Relaxed structures: I-42d CuGaS2(101) on P-4m2 Ga2AsP(100) [zincblende (110)]

2 cells of CuGaS2(101) on 3 of Ga2AsP(100), with [010] along [001]; the film is strained by +4.8% and +0.1% in the plane and −2.5% along its normal. The learned potential PET-MAD placed the film on the substrate, for up to three pairs of terminations. DFT then relaxed up to 6 Å on each side of the interface, with the rest of the substrate held and the rest of the film rigid, and the same atoms of each slab alone.

The interface (18 As, 20 Cu, 56 Ga, 18 P and 40 S atoms), relaxed in r2SCAN+rVV10:
152
Lattice="0 5.5611 0 -11.7367 0 0 0 0 60.48" pbc="T T F"
As -7.824 0.17 7.447
As -3.912 0.17 7.447
As 0 0.17 7.447
Ga -9.781 4.547 8.182
Ga -5.869 4.547 8.182
Ga -1.956 4.547 8.182
Ga -11.73 1.435 9.569
Ga -7.818 1.435 9.569
Ga -3.906 1.435 9.569
P -9.775 2.784 9.716
P -5.863 2.784 9.716
P -1.951 2.784 9.716
As -11.733 0.038 11.608
As -7.821 0.038 11.608
As -3.908 0.038 11.608
Ga -9.776 4.15 11.666
Ga -5.864 4.15 11.666
Ga -1.952 4.15 11.666
Ga -7.824 1.439 13.594
Ga -3.912 1.439 13.594
Ga 0 1.439 13.594
P -9.781 2.781 13.594
P -5.868 2.781 13.594
P -1.956 2.781 13.594
As -7.824 0 15.55
As -3.912 0 15.55
As 0 0 15.55
Ga -9.781 4.122 15.55
Ga -5.868 4.122 15.55
Ga -1.956 4.122 15.55
Ga -7.824 1.439 17.506
Ga -3.912 1.439 17.506
Ga 0 1.439 17.506
P -9.781 2.781 17.506
P -5.868 2.781 17.506
P -1.956 2.781 17.506
As -7.824 0 19.462
As -3.912 0 19.462
As 0 0 19.462
Ga -9.781 4.122 19.462
Ga -5.868 4.122 19.462
Ga -1.956 4.122 19.462
Ga -7.824 1.439 21.418
Ga -3.912 1.439 21.418
Ga 0 1.439 21.418
P -9.781 2.781 21.418
P -5.868 2.781 21.418
P -1.956 2.781 21.418
As -7.824 0 23.374
As -3.912 0 23.374
As 0 0 23.374
Ga -9.781 4.122 23.374
Ga -5.868 4.122 23.374
Ga -1.956 4.122 23.374
Ga -7.816 1.423 25.33
Ga -0.012 1.442 25.321
P -9.774 2.744 25.252
P -5.868 2.777 25.334
Ga -3.923 1.427 25.375
P -1.976 2.792 25.364
Ga -9.73 4.033 27.197
As -11.673 5.524 27.233
As -7.841 0.003 27.287
Ga -5.922 4.101 27.293
Ga -1.954 4.227 27.277
As -3.969 5.554 27.406
Ga -11.59 1.601 28.985
P -6.005 2.649 29.228
P -1.92 2.819 29.181
P -9.776 2.972 29.223
Ga -8.099 1.353 29.318
Ga -3.888 1.534 29.301
S -5.871 3.988 30.904
S -0.372 0.672 31.067
Ga -7.918 5.454 31.291
Ga -1.688 2.516 31.514
S -3.631 1.179 31.826
S -9.322 3.923 32.263
Ga -5.4 2.453 32.614
Ga -11.105 5.128 32.767
S -7.064 1.031 33.194
S -1.24 3.83 33.295
Cu -3.039 5.268 33.642
Cu -8.799 2.367 33.851
S -4.74 3.836 34.314
S -10.618 1.076 34.422
Cu -6.477 5.223 34.946
Cu -0.657 2.399 35.001
S -2.446 1.037 35.456
S -8.237 3.856 35.535
Ga -4.154 2.461 36.086
Ga -9.996 5.226 36.116
S -5.913 1.088 36.67
S -0.044 3.869 36.67
Ga -7.688 2.449 37.237
Ga -1.82 5.229 37.237
S -9.446 1.074 37.835
S -3.578 3.854 37.835
Cu -11.227 2.437 38.393
Cu -5.359 5.217 38.393
S -1.243 1.054 38.977
S -7.112 3.835 38.977
Cu -2.997 2.436 39.56
Cu -8.865 5.216 39.56
S -4.778 1.072 40.118
S -10.646 3.853 40.118
Ga -6.537 2.448 40.718
Ga -0.669 5.228 40.718
S -8.314 1.088 41.284
S -2.445 3.869 41.284
Ga -10.089 2.449 41.851
Ga -4.221 5.229 41.851
S -0.11 1.074 42.449
S -5.978 3.854 42.449
Cu -1.892 2.437 43.007
Cu -7.76 5.217 43.007
S -3.644 1.054 43.591
S -9.512 3.835 43.591
Cu -5.397 2.436 44.174
Cu -11.266 5.216 44.174
S -7.179 1.072 44.732
S -1.311 3.853 44.732
Ga -8.938 2.448 45.332
Ga -3.07 5.228 45.332
S -10.714 1.088 45.898
S -4.846 3.869 45.898
Ga -0.753 2.449 46.465
Ga -6.622 5.229 46.465
S -2.511 1.074 47.063
S -8.379 3.854 47.063
Cu -4.292 2.437 47.621
Cu -10.161 5.217 47.621
S -6.045 1.054 48.205
S -0.177 3.835 48.205
Cu -7.769 2.456 48.821
Cu -1.901 5.237 48.821
S -9.549 1.076 49.321
S -3.68 3.857 49.321
Ga -11.288 2.45 49.931
Ga -5.42 5.231 49.931
S -1.353 1.143 50.517
S -7.221 3.923 50.517
Ga -3.102 2.552 51.159
Ga -8.97 5.333 51.159
S -4.952 1.19 51.619
S -10.821 3.971 51.619
Cu -7.062 2.152 51.856
Cu -1.194 4.933 51.856
Cu -9.643 2.426 52.509
Cu -3.775 5.207 52.509
S -8.382 0.812 53.053
S -2.513 3.593 53.053

The strained slab of I-42d CuGaS2(101) alone (20 Cu, 20 Ga and 40 S atoms), relaxed in r2SCAN+rVV10:
80
Lattice="0 5.5611 0 -11.7367 0 0 0 0 35.84" pbc="T T F"
S -0.004 1.082 6.851
S -5.872 3.863 6.851
S -3.563 1.073 7.876
S -9.431 3.853 7.876
Ga -1.583 2.082 7.981
Ga -7.452 4.863 7.981
Ga -5.241 2.473 8.485
Ga -11.11 5.254 8.485
S -7.092 1.166 9.165
S -1.224 3.947 9.165
Cu -8.92 2.497 9.667
Cu -3.052 5.278 9.667
S -10.607 1.049 10.295
S -4.739 3.83 10.295
Cu -0.631 2.461 10.82
Cu -6.5 5.242 10.82
S -2.402 1.079 11.434
S -8.27 3.859 11.434
Ga -4.15 2.459 12.03
Ga -10.018 5.24 12.03
S -5.915 1.088 12.596
S -0.046 3.869 12.596
Ga -7.69 2.448 13.163
Ga -1.822 5.229 13.163
S -9.448 1.073 13.761
S -3.579 3.854 13.761
Cu -11.229 2.436 14.319
Cu -5.361 5.217 14.319
S -1.245 1.054 14.903
S -7.114 3.834 14.903
Cu -2.998 2.435 15.486
Cu -8.867 5.216 15.486
S -4.78 1.072 16.044
S -10.648 3.852 16.044
Ga -6.539 2.447 16.645
Ga -0.671 5.228 16.645
S -8.315 1.088 17.21
S -2.447 3.869 17.21
Ga -10.091 2.448 17.777
Ga -4.223 5.229 17.777
S -0.112 1.073 18.375
S -5.98 3.854 18.375
Cu -1.893 2.436 18.933
Cu -7.762 5.217 18.933
S -3.646 1.054 19.517
S -9.514 3.834 19.517
Cu -5.399 2.435 20.1
Cu -11.268 5.216 20.1
S -7.181 1.072 20.659
S -1.312 3.852 20.659
Ga -8.94 2.447 21.259
Ga -3.072 5.228 21.259
S -10.716 1.088 21.824
S -4.848 3.869 21.824
Ga -0.755 2.448 22.392
Ga -6.623 5.229 22.392
S -2.513 1.073 22.989
S -8.381 3.854 22.989
Cu -4.294 2.436 23.547
Cu -10.163 5.217 23.547
S -6.047 1.054 24.131
S -0.178 3.834 24.131
Cu -7.771 2.456 24.747
Cu -1.903 5.236 24.747
S -9.55 1.076 25.247
S -3.682 3.856 25.247
Ga -11.29 2.45 25.858
Ga -5.421 5.23 25.858
S -1.355 1.142 26.443
S -7.223 3.923 26.443
Ga -3.104 2.552 27.085
Ga -8.972 5.332 27.085
S -4.954 1.19 27.545
S -10.822 3.971 27.545
Cu -7.064 2.152 27.782
Cu -1.195 4.933 27.782
Cu -9.645 2.426 28.435
Cu -3.777 5.207 28.435
S -8.383 0.812 28.979
S -2.515 3.592 28.979

The interface (18 As, 20 Cu, 56 Ga, 18 P and 40 S atoms), relaxed in r2SCAN+rVV10:
152
Lattice="0 5.5611 0 -11.7367 0 0 0 0 60.48" pbc="T T F"
As -7.824 0.17 7.365
As -3.912 0.17 7.365
As 0 0.17 7.365
Ga -9.781 4.547 8.1
Ga -5.869 4.547 8.1
Ga -1.956 4.547 8.1
Ga -11.73 1.435 9.487
Ga -7.818 1.435 9.487
Ga -3.906 1.435 9.487
P -9.775 2.784 9.634
P -5.863 2.784 9.634
P -1.951 2.784 9.634
As -11.733 0.038 11.526
As -7.821 0.038 11.526
As -3.908 0.038 11.526
Ga -9.776 4.15 11.584
Ga -5.864 4.15 11.584
Ga -1.952 4.15 11.584
Ga -7.824 1.439 13.511
Ga -3.912 1.439 13.511
Ga 0 1.439 13.511
P -9.781 2.781 13.511
P -5.868 2.781 13.511
P -1.956 2.781 13.511
As -7.824 0 15.468
As -3.912 0 15.468
As 0 0 15.468
Ga -9.781 4.122 15.468
Ga -5.868 4.122 15.468
Ga -1.956 4.122 15.468
Ga -7.824 1.439 17.424
Ga -3.912 1.439 17.424
Ga 0 1.439 17.424
P -9.781 2.781 17.424
P -5.868 2.781 17.424
P -1.956 2.781 17.424
As -7.824 0 19.38
As -3.912 0 19.38
As 0 0 19.38
Ga -9.781 4.122 19.38
Ga -5.868 4.122 19.38
Ga -1.956 4.122 19.38
Ga -7.824 1.439 21.336
Ga -3.912 1.439 21.336
Ga 0 1.439 21.336
P -9.781 2.781 21.336
P -5.868 2.781 21.336
P -1.956 2.781 21.336
As -7.824 0 23.292
As -3.912 0 23.292
As 0 0 23.292
Ga -9.781 4.122 23.292
Ga -5.868 4.122 23.292
Ga -1.956 4.122 23.292
Ga -3.883 1.464 25.219
P -5.884 2.747 25.194
P -1.938 2.783 25.247
Ga -11.726 1.416 25.281
Ga -7.862 1.419 25.279
P -9.781 2.792 25.256
Ga -5.902 4.216 27.008
As -3.9 5.528 27.145
As 0 5.478 27.233
As -7.837 0.055 27.313
Ga -1.94 4.037 27.263
Ga -9.766 4.056 27.279
Ga -4.015 1.728 28.749
P -5.818 3.156 29.054
Ga -0.034 1.311 29.202
Ga -7.669 1.718 29.167
P -9.786 2.701 29.208
P -2 2.678 29.23
Cu -5.564 4.69 30.674
Cu -10.662 3.5 31.042
Cu -2.388 3.948 31.009
S -0.424 5.136 30.982
S -6.742 1 31.241
Cu -8.497 0.34 32.443
S -4.145 4.202 32.363
S -10.198 1.76 32.528
Ga -6.02 2.713 32.746
Ga -0.215 0.381 33.075
S -2.049 1.609 33.509
S -7.76 4.149 33.559
Ga -3.714 0.166 34.083
Ga -9.613 3.038 34.278
S -5.49 1.531 34.664
S -11.414 4.392 34.721
Cu -7.247 0.152 35.211
Cu -1.45 2.958 35.262
S -9.005 1.542 35.897
S -3.17 4.364 35.858
Cu -10.77 0.191 36.439
Cu -4.901 2.972 36.439
S -0.814 1.555 36.998
S -6.683 4.335 36.998
Ga -2.574 0.179 37.598
Ga -8.442 2.96 37.598
S -4.35 1.538 38.163
S -10.218 4.319 38.163
Ga -6.125 0.178 38.731
Ga -0.257 2.958 38.731
S -7.883 1.553 39.328
S -2.014 4.334 39.328
Cu -9.664 0.19 39.886
Cu -3.796 2.971 39.886
S -11.417 1.572 40.47
S -5.549 4.353 40.47
Cu -1.434 0.191 41.054
Cu -7.302 2.972 41.054
S -3.215 1.555 41.612
S -9.083 4.335 41.612
Ga -4.974 0.179 42.212
Ga -10.843 2.96 42.212
S -6.75 1.538 42.777
S -0.882 4.319 42.777
Ga -8.526 0.178 43.345
Ga -2.658 2.958 43.345
S -10.284 1.553 43.943
S -4.415 4.334 43.943
Cu -0.329 0.19 44.5
Cu -6.197 2.971 44.5
S -2.081 1.572 45.084
S -7.949 4.353 45.084
Cu -3.834 0.191 45.668
Cu -9.703 2.972 45.668
S -5.616 1.555 46.226
S -11.484 4.335 46.226
Ga -7.375 0.179 46.826
Ga -1.507 2.96 46.826
S -9.151 1.538 47.391
S -3.283 4.319 47.391
Ga -10.927 0.178 47.959
Ga -5.059 2.958 47.959
S -0.938 1.551 48.552
S -6.806 4.331 48.552
Cu -2.715 0.197 49.169
Cu -8.583 2.978 49.169
S -4.483 1.579 49.689
S -10.351 4.36 49.689
Cu -6.167 0.115 50.316
Cu -0.299 2.896 50.316
S -7.989 1.466 50.811
S -2.121 4.246 50.811
Ga -9.84 0.167 51.495
Ga -3.971 2.948 51.495
Ga -1.762 0.555 51.998
Ga -7.63 3.335 51.998
S -11.521 1.56 52.125
S -5.653 4.341 52.125
S -3.348 1.544 53.125
S -9.216 4.324 53.125

The strained slab of I-42d CuGaS2(101) alone (20 Cu, 20 Ga and 40 S atoms), relaxed in r2SCAN+rVV10:
80
Lattice="0 5.5611 0 -11.7367 0 0 0 0 35.84" pbc="T T F"
S -6.718 1.809 6.865
S -0.85 4.59 6.865
Cu -5.442 0.19 7.351
Cu -11.311 2.971 7.351
Cu -8.034 0.461 8.067
Cu -2.165 3.241 8.067
S -10.137 1.445 8.28
S -4.269 4.225 8.28
Ga -0.229 0.065 8.755
Ga -6.097 2.846 8.754
S -1.976 1.48 9.393
S -7.844 4.26 9.392
Ga -3.782 0.168 9.984
Ga -9.651 2.949 9.984
S -5.517 1.548 10.588
S -11.385 4.328 10.588
Cu -7.294 0.158 11.09
Cu -1.426 2.939 11.09
S -9.024 1.567 11.711
S -3.156 4.347 11.711
Cu -10.766 0.184 12.289
Cu -4.898 2.965 12.289
S -0.811 1.548 12.848
S -6.679 4.328 12.848
Ga -2.57 0.172 13.447
Ga -8.439 2.953 13.447
S -4.347 1.532 14.013
S -10.215 4.312 14.013
Ga -6.122 0.171 14.581
Ga -0.254 2.952 14.581
S -7.88 1.546 15.178
S -2.011 4.327 15.178
Cu -9.661 0.183 15.736
Cu -3.793 2.964 15.736
S -11.414 1.566 16.32
S -5.545 4.346 16.32
Cu -1.431 0.184 16.903
Cu -7.299 2.965 16.903
S -3.212 1.548 17.462
S -9.08 4.328 17.462
Ga -4.971 0.172 18.062
Ga -10.84 2.953 18.062
S -6.747 1.532 18.627
S -0.879 4.312 18.627
Ga -8.523 0.171 19.195
Ga -2.655 2.952 19.195
S -10.281 1.546 19.792
S -4.412 4.327 19.792
Cu -0.326 0.183 20.35
Cu -6.194 2.964 20.35
S -2.078 1.566 20.934
S -7.946 4.346 20.934
Cu -3.831 0.184 21.517
Cu -9.7 2.965 21.517
S -5.613 1.548 22.076
S -11.481 4.328 22.076
Ga -7.372 0.172 22.676
Ga -1.504 2.953 22.676
S -9.148 1.532 23.241
S -3.28 4.312 23.241
Ga -10.924 0.171 23.809
Ga -5.055 2.952 23.809
S -0.935 1.544 24.402
S -6.803 4.324 24.402
Cu -2.712 0.19 25.019
Cu -8.58 2.971 25.019
S -4.48 1.573 25.538
S -10.348 4.353 25.538
Cu -6.164 0.108 26.166
Cu -0.296 2.889 26.166
S -7.986 1.459 26.661
S -2.118 4.239 26.661
Ga -9.837 0.161 27.345
Ga -3.968 2.941 27.345
Ga -1.759 0.548 27.848
Ga -7.627 3.328 27.848
S -11.518 1.553 27.975
S -5.65 4.334 27.975
S -3.345 1.537 28.975
S -9.213 4.318 28.975

The interface (18 As, 20 Cu, 56 Ga, 18 P and 40 S atoms), relaxed in r2SCAN+rVV10:
152
Lattice="0 5.5611 0 -11.7367 0 0 0 0 60.48" pbc="T T F"
P -9.78 2.947 7.472
P -5.868 2.947 7.472
P -1.956 2.947 7.472
Ga -7.826 1.808 8.014
Ga -3.914 1.808 8.014
Ga -0.001 1.808 8.014
Ga -9.775 4.116 9.54
Ga -5.863 4.116 9.54
Ga -1.951 4.116 9.54
As -11.732 5.553 9.584
As -7.82 5.553 9.584
As -3.907 5.553 9.584
P -9.779 2.796 11.541
P -5.867 2.796 11.541
P -1.955 2.796 11.541
Ga -11.735 1.444 11.555
Ga -7.823 1.444 11.555
Ga -3.91 1.444 11.555
As -7.824 0 13.502
As -3.912 0 13.502
As 0 0 13.502
Ga -9.781 4.122 13.502
Ga -5.868 4.122 13.502
Ga -1.956 4.122 13.502
Ga -7.824 1.439 15.458
Ga -3.912 1.439 15.458
Ga 0 1.439 15.458
P -9.781 2.781 15.458
P -5.868 2.781 15.458
P -1.956 2.781 15.458
As -7.824 0 17.414
As -3.912 0 17.414
As 0 0 17.414
Ga -9.781 4.122 17.414
Ga -5.868 4.122 17.414
Ga -1.956 4.122 17.414
Ga -7.824 1.439 19.37
Ga -3.912 1.439 19.37
Ga 0 1.439 19.37
P -9.781 2.781 19.37
P -5.868 2.781 19.37
P -1.956 2.781 19.37
As -7.824 0 21.326
As -3.912 0 21.326
As 0 0 21.326
Ga -9.781 4.122 21.326
Ga -5.868 4.122 21.326
Ga -1.956 4.122 21.326
Ga -7.824 1.439 23.282
Ga -3.912 1.439 23.282
Ga 0 1.439 23.282
P -9.781 2.781 23.282
P -5.868 2.781 23.282
P -1.956 2.781 23.282
Ga -9.778 4.112 25.234
Ga -1.954 4.133 25.213
As -11.727 5.541 25.188
As -7.83 0.007 25.257
As -3.922 0.015 25.283
Ga -5.878 4.129 25.261
P -1.891 2.747 27.113
Ga -11.684 1.334 27.178
Ga -7.87 1.445 27.225
Ga -3.9 1.55 27.197
P -9.8 2.789 27.184
P -5.906 2.784 27.271
Ga -1.818 4.309 28.84
Ga -5.805 4.269 29.126
As -7.971 5.397 29.121
As -3.849 0.097 29.152
Ga -10.079 4.005 29.225
As -0.005 0.206 29.272
S -7.754 1.182 30.936
S -2.279 3.355 30.964
Ga -9.779 2.594 31.246
Ga -3.599 5.162 31.53
S -5.542 3.862 31.781
S -11.184 1.104 32.275
Ga -7.283 5.161 32.591
Ga -1.274 2.276 32.694
S -8.968 3.753 33.148
S -3.132 0.972 33.26
Cu -4.941 2.419 33.596
Cu -10.705 5.064 33.836
S -6.631 0.981 34.291
S -0.793 3.778 34.369
Cu -8.376 2.375 34.9
Cu -2.556 5.106 34.969
S -4.343 3.741 35.421
S -10.133 1.004 35.504
Ga -0.163 2.373 36.074
Ga -6.049 5.163 36.057
S -1.942 1.011 36.635
S -7.811 3.792 36.635
Ga -3.718 2.372 37.202
Ga -9.586 5.152 37.202
S -5.476 0.997 37.8
S -11.344 3.777 37.8
Cu -7.257 2.36 38.357
Cu -1.389 5.14 38.357
S -9.01 0.977 38.941
S -3.141 3.758 38.941
Cu -10.763 2.358 39.525
Cu -4.895 5.139 39.525
S -0.808 0.995 40.083
S -6.676 3.776 40.083
Ga -2.567 2.371 40.683
Ga -8.435 5.151 40.683
S -4.343 1.011 41.249
S -10.212 3.792 41.249
Ga -6.119 2.372 41.816
Ga -0.25 5.152 41.816
S -7.876 0.997 42.414
S -2.008 3.777 42.414
Cu -9.658 2.36 42.971
Cu -3.79 5.14 42.971
S -11.411 0.977 43.555
S -5.542 3.758 43.555
Cu -1.427 2.358 44.139
Cu -7.296 5.139 44.139
S -3.209 0.995 44.697
S -9.077 3.776 44.697
Ga -4.968 2.371 45.297
Ga -10.836 5.151 45.297
S -6.744 1.011 45.863
S -0.876 3.792 45.863
Ga -8.52 2.372 46.43
Ga -2.651 5.152 46.43
S -10.277 0.997 47.028
S -4.409 3.777 47.028
Cu -0.322 2.36 47.585
Cu -6.191 5.14 47.585
S -2.075 0.977 48.17
S -7.943 3.758 48.17
Cu -3.799 2.379 48.786
Cu -9.667 5.16 48.786
S -5.578 0.999 49.286
S -11.447 3.78 49.286
Ga -7.318 2.373 49.896
Ga -1.449 5.154 49.896
S -9.119 1.066 50.482
S -3.251 3.846 50.482
Ga -10.868 2.475 51.124
Ga -5 5.256 51.124
S -0.982 1.113 51.584
S -6.85 3.894 51.584
Cu -3.092 2.076 51.821
Cu -8.96 4.856 51.821
Cu -5.673 2.349 52.473
Cu -11.541 5.13 52.473
S -4.411 0.735 53.017
S -10.28 3.516 53.017
